Relaxed structures: NbTaV

In NbTaV, every V atom was replaced by Cr, Co or W. Each began in the structure of NbTaV, and the atoms and the lattice relaxed within its symmetry.

NbTaV (Imma), relaxed in MS0 (VASP):
{"group": "Imma", "cell": {"a": 5.095, "b": 5.384, "c": 7.315}, "sites": [["Nb", "4e", 0, 0.25, 0.3764], ["Ta", "4a", 0, 0, 0], ["V", "4d", 0.25, 0.25, 0.75]]}

NbTaV (Imma), relaxed in r2SCAN+rVV10 (our DFT code):
{"group": "Imma", "cell": {"a": 5.096, "b": 5.408, "c": 7.322}, "sites": [["Nb", "4e", 0, 0.25, 0.3764], ["Ta", "4a", 0, 0, 0], ["V", "4d", 0.25, 0.25, 0.75]]}

NbTaCr (Imma), relaxed in PBEsol (our DFT code):
{"group": "Imma", "cell": {"a": 5.008, "b": 5.37, "c": 7.15}, "sites": [["Cr", "4d", 0.25, 0.25, 0.75], ["Nb", "4e", 0, 0.25, 0.3782], ["Ta", "4a", 0, 0, 0]]}

NbTaCr (Imma), relaxed in r2SCAN+rVV10 (our DFT code):
{"group": "Imma", "cell": {"a": 5.027, "b": 5.409, "c": 7.165}, "sites": [["Cr", "4d", 0.25, 0.25, 0.75], ["Nb", "4e", 0, 0.25, 0.3784], ["Ta", "4a", 0, 0, 0]]}

NbTaCr (Imma), relaxed in HSE06 (our DFT code):
{"group": "Imma", "cell": {"a": 4.999, "b": 5.496, "c": 7.1}, "sites": [["Cr", "4d", 0.25, 0.25, 0.75], ["Nb", "4e", 0, 0.25, 0.3791], ["Ta", "4a", 0, 0, 0]]}

NbTaCo (Imma), relaxed in PBEsol (our DFT code):
{"group": "Imma", "cell": {"a": 5.082, "b": 5.274, "c": 6.858}, "sites": [["Co", "4d", 0.25, 0.25, 0.75], ["Nb", "4e", 0, 0.25, 0.3771], ["Ta", "4a", 0, 0, 0]]}

NbTaCo (Imma), relaxed in r2SCAN+rVV10 (our DFT code):
{"group": "Imma", "cell": {"a": 5.1, "b": 5.296, "c": 6.873}, "sites": [["Co", "4d", 0.25, 0.25, 0.75], ["Nb", "4e", 0, 0.25, 0.377], ["Ta", "4a", 0, 0, 0]]}

NbTaCo (Imma), relaxed in HSE06 (our DFT code):
{"group": "Imma", "cell": {"a": 5.076, "b": 5.343, "c": 6.874}, "sites": [["Co", "4c", 0.25, 0.25, 0.25], ["Nb", "4e", 0, 0.25, 0.6236], ["Ta", "4a", 0, 0, 0]]}

NbTaW (Imma), relaxed in PBEsol (our DFT code):
{"group": "Imma", "cell": {"a": 5.26, "b": 5.406, "c": 7.516}, "sites": [["Nb", "4e", 0, 0.25, 0.3766], ["Ta", "4a", 0, 0, 0], ["W", "4d", 0.25, 0.25, 0.75]]}

NbTaW (Imma), relaxed in MS0 (VASP):
{"group": "Imma", "cell": {"a": 5.265, "b": 5.398, "c": 7.515}, "sites": [["Nb", "4e", 0, 0.25, 0.3767], ["Ta", "4a", 0, 0, 0], ["W", "4d", 0.25, 0.25, 0.75]]}

NbTaW (Imma), relaxed in r2SCAN+rVV10 (our DFT code):
{"group": "Imma", "cell": {"a": 5.272, "b": 5.434, "c": 7.54}, "sites": [["Nb", "4e", 0, 0.25, 0.3765], ["Ta", "4a", 0, 0, 0], ["W", "4d", 0.25, 0.25, 0.75]]}

NbTaW (Imma), relaxed in HSE06 (our DFT code):
{"group": "Imma", "cell": {"a": 5.267, "b": 5.455, "c": 7.537}, "sites": [["Nb", "4e", 0, 0.25, 0.3764], ["Ta", "4a", 0, 0, 0], ["W", "4d", 0.25, 0.25, 0.75]]}

NbTaCo (Imma), held on the lattice of NbTaV, spin-polarized, relaxed in r2SCAN (our DFT code):
{"group": "Imma", "cell": {"a": 5.108, "b": 5.425, "c": 7.342}, "sites": [["Co", "4d", 0.25, 0.25, 0.75], ["Nb", "4e", 0, 0.25, 0.3813], ["Ta", "4a", 0, 0, 0]]}

NbTaCo (Imma), held on the lattice of NbTaV, spin-polarized, relaxed in PBEsol (our DFT code):
{"group": "Imma", "cell": {"a": 5.061, "b": 5.387, "c": 7.298}, "sites": [["Co", "4d", 0.25, 0.25, 0.75], ["Nb", "4e", 0, 0.25, 0.3749], ["Ta", "4a", 0, 0, 0]]}

NbTaCo (Imma), held on the lattice of NbTaV, spin-polarized, relaxed in r2SCAN+rVV10 (our DFT code):
{"group": "Imma", "cell": {"a": 5.096, "b": 5.408, "c": 7.323}, "sites": [["Co", "4d", 0.25, 0.25, 0.75], ["Nb", "4e", 0, 0.25, 0.3813], ["Ta", "4a", 0, 0, 0]]}

NbTaCo (Imma), held on the lattice of NbTaV, spin-polarized, relaxed in HSE06 (our DFT code):
{"group": "Imma", "cell": {"a": 5.065, "b": 5.447, "c": 7.309}, "sites": [["Co", "4d", 0.25, 0.25, 0.75], ["Nb", "4e", 0, 0.25, 0.3798], ["Ta", "4a", 0, 0, 0]]}
